Relaxed structures: amorphous Al92Y8 oxynitride with 27% N

A learned potential made each cell by melting and quenching, and DFT then relaxed it at 0 K.

A cell of the glass, with its volume free (Al40N15O42Y3), relaxed in r2SCAN+rVV10:
100
Lattice="10.4332 0 0 0 10.4332 0 0 0 10.4332" pbc="T T T"
O 7.563 2.864 0.06
Al 5.122 5.675 0.204
Al 3.001 0.673 0.328
N 3.18 5.211 0.512
O 4.858 7.484 0.572
O 9.571 1.024 0.69
O 1.637 7.74 1.211
N 8.887 6.496 1.251
Al 5.268 9.018 1.277
O 4.273 1.509 1.369
Al 8.719 8.416 1.49
O 7.025 8.926 1.658
O 2.283 10.388 1.777
Y 5.976 2.846 1.868
N 5.756 5.219 1.892
Al 3.843 5.071 2.208
Al 9.625 1.8 2.286
Al 9.969 5.096 2.256
Al 7.399 6 2.273
Al 1.325 8.974 2.313
O 0.209 3.273 2.54
O 9.94 9.061 2.58
Al 3.773 0.478 2.731
O 8.409 4.681 3.002
N 4.728 9.376 2.97
O 8.052 2.165 3.199
O 4.15 3.655 3.192
O 0.04 0.919 3.542
O 0.524 5.892 3.465
O 3.338 6.026 3.617
Al 6.384 8.83 3.667
O 5.547 1.529 3.779
N 7.051 7.057 3.769
Al 1.29 2.167 3.902
O 1.684 8.734 4.034
O 7.811 9.956 4.067
N 2.856 1.187 4.167
Al 9.654 9.816 4.219
Al 7.134 1.091 4.329
Al 1.925 5.253 4.26
Al 8.283 3.663 4.424
Al 4.145 2.442 4.48
Y 5.35 5.659 4.53
O 6.617 3.872 4.939
N 1.626 3.638 5.032
Al 8.269 6.89 5.108
Al 0.947 7.602 5.161
Y 3.452 9.6 5.245
N 9.627 8.103 5.353
O 5.638 8.983 5.408
O 9.541 2.914 5.479
O 8.886 5.294 5.606
Al 0.095 4.453 5.844
O 9.942 0.184 5.894
O 1.326 5.96 5.889
O 7.254 1.53 6.033
N 4.318 2.987 6.194
O 2.199 8.072 6.424
Al 6.104 2.9 6.467
O 4.341 6.032 6.531
O 6.905 6.757 6.491
Al 2.605 3.334 6.636
Al 10.035 1.724 6.755
Al 6.463 8.468 6.835
Al 9.546 9.167 6.835
O 1.302 2.097 7.188
Al 2.722 6.316 7.312
O 7.857 9.444 7.275
Al 8.443 5.138 7.468
Al 5.798 5.659 7.501
O 10.048 4.346 7.56
N 3.208 10.34 7.573
Al 7.569 0.74 7.656
N 6.867 4.142 7.692
Al 2.062 8.911 8.024
N 2.42 4.529 8.126
O 0.276 9.143 8.126
O 5.484 8.865 8.199
Al 2.153 1.147 8.352
N 9.213 1.226 8.41
N 6.035 1.405 8.367
Al 4.798 0.082 8.519
O 8.581 6.478 8.526
Al 0.686 4.545 8.931
N 2.83 7.46 8.855
O 5.44 6.32 9.025
Al 6.424 3.016 9.151
Al 4.537 7.893 9.316
O 3.021 2.107 9.563
Al 3.354 3.858 9.649
Al 10.13 10.236 9.63
O 1.471 0.192 9.703
O 0.579 6.126 9.71
Al 9.171 2.32 9.949
Al 9.443 6.93 9.94
O 5.12 3.845 9.981
O 10.428 3.486 10.089
O 4.359 9.876 10.215
O 9.355 8.747 10.279
Al 2.128 6.695 10.419

A cell of the glass, with its volume free (Al40N16O42Y4), relaxed in r2SCAN+rVV10:
102
Lattice="10.5135 0 0 0 10.5135 0 0 0 10.5135" pbc="T T T"
Al 0.305 1.859 0.178
Al 8.338 3.409 0.343
O 0.848 3.64 0.342
N 1.845 6.133 0.409
Al 2.857 10.447 0.526
Y 5.76 7.969 0.676
N 8.995 1.76 0.847
O 5.703 1.936 0.932
Al 5.407 3.709 0.927
Al 9.138 7.833 0.925
N 1.258 0.717 1.228
O 3.651 4.048 1.251
Al 0.813 4.958 1.641
O 10.119 6.356 1.698
Al 2.818 6.801 1.842
O 8.664 4.194 1.875
N 7.532 7.204 1.939
O 6.585 9.749 1.955
N 3.809 0.183 2.102
Al 5.567 0.651 2.218
O 4.571 6.785 2.179
Y 2.575 2.36 2.386
O 2.277 8.306 2.45
N 9.619 9.035 2.385
Al 8.6 5.841 2.534
Al 0.163 0.006 2.622
Al 9.435 2.723 2.684
O 0.576 3.429 2.724
O 5.895 4.193 2.664
Al 7.823 8.838 2.862
O 1.879 5.714 2.983
Al 5.377 5.798 3.405
Al 3.048 9.597 3.35
O 9.778 1.211 3.597
Y 0.434 7.603 3.577
N 6.077 1.325 3.815
Al 6.59 3.054 3.915
O 1.429 10.082 4.006
O 9.376 6.114 4.08
O 8.376 3.153 4.208
O 3.206 2.007 4.476
O 7.594 9.089 4.646
Al 2.204 5.437 4.72
O 6.663 5.662 4.742
N 4.053 5.809 4.807
O 3.859 8.983 4.844
Al 6.797 0.195 5.029
Al 9.4 1.864 5.287
O 5.677 3.341 5.435
O 1.407 4.136 5.452
N 1.666 7.036 5.507
Al 4.666 1.867 5.632
Al 2.032 2.589 5.712
Y 8.648 5.017 5.742
Al 3.471 7.379 5.661
O 0.656 1.443 5.838
Al 5.368 5.034 5.825
Al 1.195 10.289 5.793
O 8.171 0.777 5.995
O 10.386 9.135 5.993
Al 8.635 8.768 6.111
N 5.562 0.34 6.42
Al 4.231 9.653 6.518
O 9.36 3.072 6.627
O 9.217 7.098 6.674
Al 0.449 7.51 6.747
N 3.354 2.407 7.026
N 2.485 10.168 7.184
N 4.117 7.948 7.355
N 5.148 5.08 7.599
O 7.805 9.258 7.557
Al 7.099 0.58 7.719
O 7.719 5.053 7.799
Al 3.912 3.796 8.025
Al 2.454 1.254 8.207
O 6.422 2.298 8.236
Al 9.598 2.284 8.152
O 1.202 7.849 8.329
O 0.28 5.357 8.373
Al 5.097 6.751 8.414
Al 2.736 8.72 8.416
Al 6.434 4.06 8.6
O 8.65 0.95 8.689
N 0.813 2.027 8.811
O 2.579 4.496 8.848
Al 9.061 5.433 8.81
Al 8.094 8.218 8.959
Al 0.976 3.877 9.091
O 6.517 7.503 9.154
O 9.229 3.687 9.351
O 6.391 0.194 9.556
Al 5.285 1.616 9.648
O 4.756 3.417 9.58
Al 0.699 6.713 9.586
O 3.518 1.049 9.676
N 9.339 6.997 9.73
O 4.487 6.314 10.027
O 3.094 8.982 10.102
Al 8.067 0.429 10.32
Al 3.263 5.107 10.349
O 6.858 4.237 10.409
O 8.423 9.225 10.406

A cell of the glass, with its volume free (Al40N15O42Y3), relaxed in r2SCAN+rVV10:
100
Lattice="10.3897 0 0 0 10.3897 0 0 0 10.3897" pbc="T T T"
Al 0.153 5.395 0.229
Al 5.454 3.961 0.262
Al 1.363 0.501 0.465
Al 3.172 5.503 0.505
O 0.205 7.161 0.611
O 1.831 9.111 0.573
N 5.709 2.152 0.713
Al 4.427 0.737 0.76
Al 7.057 9.419 0.847
O 8.178 8.076 0.921
Al 9.721 2.678 1.306
O 2.883 1.12 1.387
O 4.598 4.94 1.487
N 10.001 4.555 1.743
O 5.325 9.852 1.667
O 0.266 1.143 1.803
O 2.178 6.127 1.879
Al 1.779 7.905 1.882
Al 6.919 1.712 2.032
Al 9.411 7.585 1.988
O 7.737 0.124 2.222
O 8.285 2.753 2.406
O 1.919 3.354 2.738
Al 1.179 4.874 2.751
Al 8.541 4.713 2.908
O 5.771 7.19 2.943
O 3.164 8.403 2.853
Al 2.599 1.823 2.998
Al 5.255 5.454 3.021
N 0.296 8.402 3.025
Al 4.874 8.729 2.974
O 6.734 4.514 3.235
O 8.509 6.563 3.162
Al 0.315 10.308 3.201
O 6.252 1.568 3.702
N 1.875 0.387 4.014
Al 7.796 0.27 4.118
Al 7.196 7.352 4.055
O 4.164 5.072 4.328
O 9.544 0.226 4.437
N 0.713 5.573 4.363
Al 2.795 9.215 4.432
N 3.68 2.122 4.54
Al 7.274 3.17 4.513
O 7.283 9.022 4.542
O 8.803 4.135 4.609
Al 0.348 7.424 4.711
N 4.684 9.445 4.71
Al 4.965 0.862 4.784
Al 4.349 3.61 5.354
Al 10.364 4.181 5.429
Al 2.099 1.575 5.461
O 6.36 6.809 5.513
N 1.966 8.005 5.509
N 7.85 1.66 5.57
Y 2.532 5.754 5.574
Al 9.583 1.266 5.937
N 6.091 3.756 5.893
N 0.589 2.495 5.979
O 9.554 7.47 6.082
Al 5.847 8.519 6.189
O 5.296 1.061 6.6
Al 6.532 5.406 6.588
O 3.207 3.869 6.687
Al 6.629 2.233 6.766
O 2.527 0.609 6.932
O 0.444 5.006 6.986
Al 2.623 8.099 7.209
Al 8.956 8.827 7.168
O 7.229 8.665 7.333
O 8.067 5.236 7.428
N 9.702 0.177 7.469
N 4.354 8.717 7.469
Al 4.143 0.17 7.611
Al 9.625 6.141 7.564
O 2.757 6.39 7.632
Al 1.117 0.206 8.03
O 5.691 6.1 7.963
Y 1.699 3.486 8.246
O 1.555 8.893 8.365
O 6.951 2.516 8.454
Al 4.116 5.87 8.561
O 9.527 7.745 8.561
Al 8.228 3.888 9.19
Al 9.1 0.822 9.266
O 1.62 1.389 9.272
O 9.407 5.332 9.318
N 4.618 0.253 9.385
Y 7.403 6.879 9.367
Al 4.585 8.618 9.354
Al 6.216 1.29 9.505
O 4.098 4.376 9.524
Al 0.45 8.47 9.748
O 7.529 0.204 9.89
N 9.318 2.553 9.878
O 1.693 4.852 10.025
O 3.785 7.004 9.952
O 10.228 10.099 10.03
O 6.079 8.331 10.133
O 6.971 4.72 10.171

A cell of the glass, with its volume free (Al40N16O42Y4), relaxed in r2SCAN+rVV10:
102
Lattice="10.449 0 0 0 10.449 0 0 0 10.449" pbc="T T T"
O 5.951 4.258 0.004
Al 3.237 6.947 0.328
O 6.482 1.755 0.561
Y 10.39 3.187 0.59
N 4.188 8.586 0.594
O 7.042 9.379 0.72
Al 5.926 5.817 0.833
O 9.144 0.946 0.943
Al 3.505 4.017 0.95
Al 4.835 1.254 0.994
N 1.652 7.507 1.097
Al 7.017 3.454 1.198
Al 8.788 9.616 1.311
N 4.144 5.745 1.438
O 1.817 3.898 1.469
O 1.902 10.412 1.607
O 7.449 5.471 1.738
Al 8.985 6.272 1.684
Al 2.767 8.865 1.814
Al 5.562 9.02 1.782
O 4.007 2.548 1.867
O 8.515 3.077 2.173
N 9.25 7.994 2.216
O 4.944 0.097 2.288
O 10.189 5.194 2.505
O 0.453 1.952 2.7
O 6.05 3.636 2.747
Al 9.154 1.579 2.838
O 5.668 7.672 2.919
O 8.363 10.421 2.989
Al 1.156 4.101 3.096
Al 3.93 6.483 3.21
Al 1.329 0.504 3.265
Y 0.868 7.145 3.359
Al 4.887 2.547 3.465
N 2.981 8.122 3.481
O 2.269 5.402 3.69
Al 9.057 8.77 3.924
Y 7.743 4.248 3.957
O 0.248 9.599 3.973
O 6.015 1.495 4.363
Al 7.459 0.533 4.583
Al 6.33 7.866 4.557
O 4.438 5.705 4.741
N 8.894 1.823 4.798
O 1.263 3.37 4.758
O 7.522 9.141 4.776
N 2.278 0.271 4.859
N 3.981 2.954 5.038
O 9.78 7.481 5.044
Al 3.325 9.085 4.998
N 7.153 6.332 5.059
Al 2.952 4.519 5.181
O 9.46 4.712 5.281
Al 10.102 3.108 5.465
O 5.04 8.776 5.502
Al 0.852 9.703 5.734
Al 3.019 1.61 5.848
Al 5.793 5.385 5.8
O 6.577 3.768 5.922
Al 8.798 6.242 5.91
Al 5.572 2.236 6.058
O 7.059 0.604 6.448
O 2.161 8.522 6.361
O 4.44 0.742 6.54
Al 8.888 1.057 6.797
O 2.559 5.013 6.78
Al 5.624 9.938 6.776
N 10.08 10.1 6.958
O 9.989 2.508 7.135
O 2.461 2.155 7.504
O 5.525 5.73 7.472
N 8.654 5.761 7.74
O 5.412 2.603 7.885
Al 2.075 7.972 8.061
Al 0.908 2.649 8.234
N 5.281 8.982 8.344
Y 6.863 4.121 8.407
Al 2.591 4.969 8.493
Al 5.021 7.013 8.498
Al 10.247 5.647 8.589
O 0.55 7.3 8.64
O 8.078 8.513 8.617
Al 9.397 9.698 8.569
O 8.382 0.743 8.667
Al 3.887 2.268 8.677
N 3.236 6.726 8.921
N 0.88 4.325 9.008
Al 8.078 6.821 9.066
O 2.226 9.442 9.122
Al 3.989 9.604 9.498
O 3.469 3.784 9.572
Al 6.621 8.733 9.594
O 0.843 1.634 9.699
N 6.395 6.887 9.826
N 3.779 0.924 9.955
O 8.341 3.259 9.986
Al 8.015 1.516 10.169
O 9.936 9.291 10.241
Al 1.939 0.429 10.274
O 9.405 6.406 10.326
Al 0.282 7.741 10.433

A cell of the glass, with its volume free (Al40N15O42Y3), relaxed in r2SCAN+rVV10:
100
Lattice="10.3499 0 0 0 10.3499 0 0 0 10.3499" pbc="T T T"
Al 7.136 0.127 0.08
Al 7.558 6.996 0.306
Al 2.81 1.189 0.38
O 5.917 6.344 0.36
O 1.407 0.107 0.484
O 5.203 2.747 0.477
N 2.264 2.961 0.462
O 1.468 6.365 0.616
Al 8.173 2.82 0.67
O 8.812 10.21 0.672
O 9.055 6.18 0.857
O 9.822 2.299 0.972
Y 1.925 8.391 1.178
Al 3.853 3.597 1.268
O 3.734 5.378 1.285
O 4.211 8.827 1.272
O 6.194 0.101 1.632
Al 0.942 2.87 1.819
N 7.504 8.009 1.89
O 3.679 1.341 1.99
Al 5.559 1.779 2.143
Al 5.415 5.572 2.07
Al 2.098 5.677 2.062
O 7.304 2.476 2.208
Al 5.772 8.709 2.176
Al 8.794 9.281 2.159
O 0.017 8.559 2.303
O 7.196 5.266 2.617
Al 8.47 6.495 2.555
N 1.11 4.373 2.782
N 4.949 3.823 2.886
O 5.221 7.103 2.994
O 1.177 1.573 3.077
N 2.112 7.037 3.307
Al 7.286 3.722 3.477
Al 2.871 1.39 3.596
O 8.537 10.003 3.738
Al 0.516 7.774 3.818
O 8.997 3.527 4.012
O 5.088 1.382 4.067
Al 10.27 4.732 4.085
N 9.481 6.477 4.119
Y 9.65 1.438 4.282
O 6.061 9.167 4.425
Al 4.832 3.2 4.611
Al 5.619 7.435 4.624
O 3.014 10.286 4.65
O 3.07 2.709 4.865
O 6.581 3.3 5.045
Al 4.755 10.289 5.023
Y 2.786 5.846 5.054
O 0.465 8.904 5.12
O 6.819 6.345 5.304
Al 7.711 9.721 5.282
O 4.156 7.493 5.542
O 0.869 4.364 5.604
Al 8.547 6.789 5.741
Al 1.639 9.944 5.807
O 7.785 1.003 5.886
O 4.574 4.569 6.049
N 0.732 1.248 6.082
Al 1.759 2.797 6.087
Al 7.161 2.599 6.612
N 8.141 8.456 6.606
Al 5.997 5.537 6.689
O 4.921 9.886 6.753
O 9.265 5.709 6.929
O 1.88 6.443 6.985
O 2.449 9.064 7.101
Al 0.652 5.21 7.241
Al 4.131 8.209 7.183
O 8.828 2.761 7.384
O 7.051 4.382 7.42
Al 9.925 1.377 7.546
N 2.359 3.481 7.646
Al 4.139 3.607 7.594
N 5.532 2.291 7.713
N 5.572 6.987 7.727
Al 6.806 8.273 7.994
Al 5.135 0.599 8.206
Al 8.673 4.373 8.242
Al 1.878 7.779 8.198
Al 9.327 8.576 8.221
O 9.432 10.309 8.504
O 4.788 4.575 8.933
N 0.092 4.693 8.948
O 0.507 1.844 8.97
O 8.018 7.688 9.139
N 0.345 7.797 9.066
N 3.529 7.775 9.092
N 6.106 9.602 9.148
Al 1.381 3.352 9.203
Al 6.141 3.227 9.347
Al 4.763 6.315 9.319
O 3.809 0.447 9.458
O 7.341 1.751 9.867
O 7.714 4.13 9.856
Al 4.436 9.155 9.926
Al 0.051 6.224 10.004
Al 10.191 0.693 10.171

A cell of the glass, with its volume free (Al40N16O42Y4), relaxed in r2SCAN+rVV10:
102
Lattice="10.4906 0 0 0 10.4906 0 0 0 10.4906" pbc="T T T"
O 1.907 2.769 0.134
Al 1.274 6.438 0.127
N 7.9 0.467 0.195
O 2.834 5.553 0.211
O 8.212 5.672 0.242
Al 4.196 0.078 0.345
O 0.299 4.971 0.37
Al 1.95 9.259 0.364
Al 9.122 1.932 0.62
Al 6.834 4.445 0.794
O 2.639 0.281 1.147
Al 7.52 7.406 1.203
O 9.108 8.447 1.209
N 10.254 0.685 1.44
Al 1.43 1.529 1.378
O 4.038 3.297 1.406
Al 9.411 5.117 1.407
N 1.413 7.78 1.391
O 5.344 0.697 1.547
Al 6.972 10.432 1.672
N 9.101 3.39 1.95
O 6.682 5.967 2.048
O 6.631 8.767 2.095
O 6.544 3.219 2.197
Al 5.071 2.268 2.398
O 4.099 7.577 2.402
Al 10.426 8.077 2.576
O 9.501 6.414 2.673
Al 3.004 3.688 2.819
Al 2.505 6.9 2.813
N 1.578 2.483 2.909
O 7.694 0.745 3.044
Al 9.514 0.541 3.153
Al 10.453 3.214 3.295
Al 5.362 8.387 3.263
Al 7.807 2.597 3.455
N 2.602 5.243 3.537
Al 6.541 5.73 3.755
N 4.039 2.421 3.915
O 1.112 7.511 3.905
O 10.153 9.572 3.889
O 4.925 9.797 4.214
N 9.531 1.999 4.298
O 0.114 4.585 4.439
Al 9.51 5.922 4.408
O 6.395 7.422 4.411
Al 2.365 1.8 4.478
O 7.971 5.016 4.556
O 5.343 4.983 4.683
O 2.156 0.058 4.959
N 6.704 2.651 4.998
Al 1.884 4.615 5.159
Al 4.876 3.351 5.3
O 3.324 7.843 5.419
Al 3.608 9.556 5.37
O 9.161 7.199 5.505
Al 0.464 10.062 5.496
Y 6.152 0.627 5.594
Al 1.603 7.481 5.56
Al 7.599 7.927 5.695
N 1.577 2.826 5.835
O 7.771 9.662 5.941
Al 10.24 2.367 5.96
Al 7.481 3.967 5.955
O 3.558 4.364 6.24
O 1.491 5.946 6.312
Y 4.807 6.345 6.374
O 0.89 8.716 6.59
O 4.578 2.071 6.687
O 8.962 3.42 6.848
O 4.427 9.997 6.842
N 10.228 0.678 6.863
O 6.733 7.262 7.065
O 6.402 4.543 7.265
Al 2.81 3.109 7.352
Al 8.643 10.252 7.374
Al 4.045 0.85 7.865
O 7.535 1.108 7.881
Al 1.993 5.931 8.021
O 2.393 1.403 8.127
O 3.682 6.469 8.234
Al 8.487 2.663 8.385
O 1.668 4.204 8.385
Al 0.329 8.552 8.352
Al 0.71 0.934 8.523
N 8.996 8.968 8.621
Y 8.054 6.978 8.733
O 4.07 3.376 8.831
Al 5.744 3.961 8.792
N 0.8 6.93 8.946
O 5.007 0.747 9.382
N 9.992 2.293 9.376
Al 6.727 1.222 9.519
N 0.762 9.902 9.591
N 7.143 3.052 9.654
Al 0.684 3.645 9.732
O 5.495 4.992 10.225
O 6.634 7.679 10.171
O 3.632 9.024 10.232
Y 4.521 7.02 10.279
Al 3.377 3.886 10.384
Al 9.449 9.787 10.461
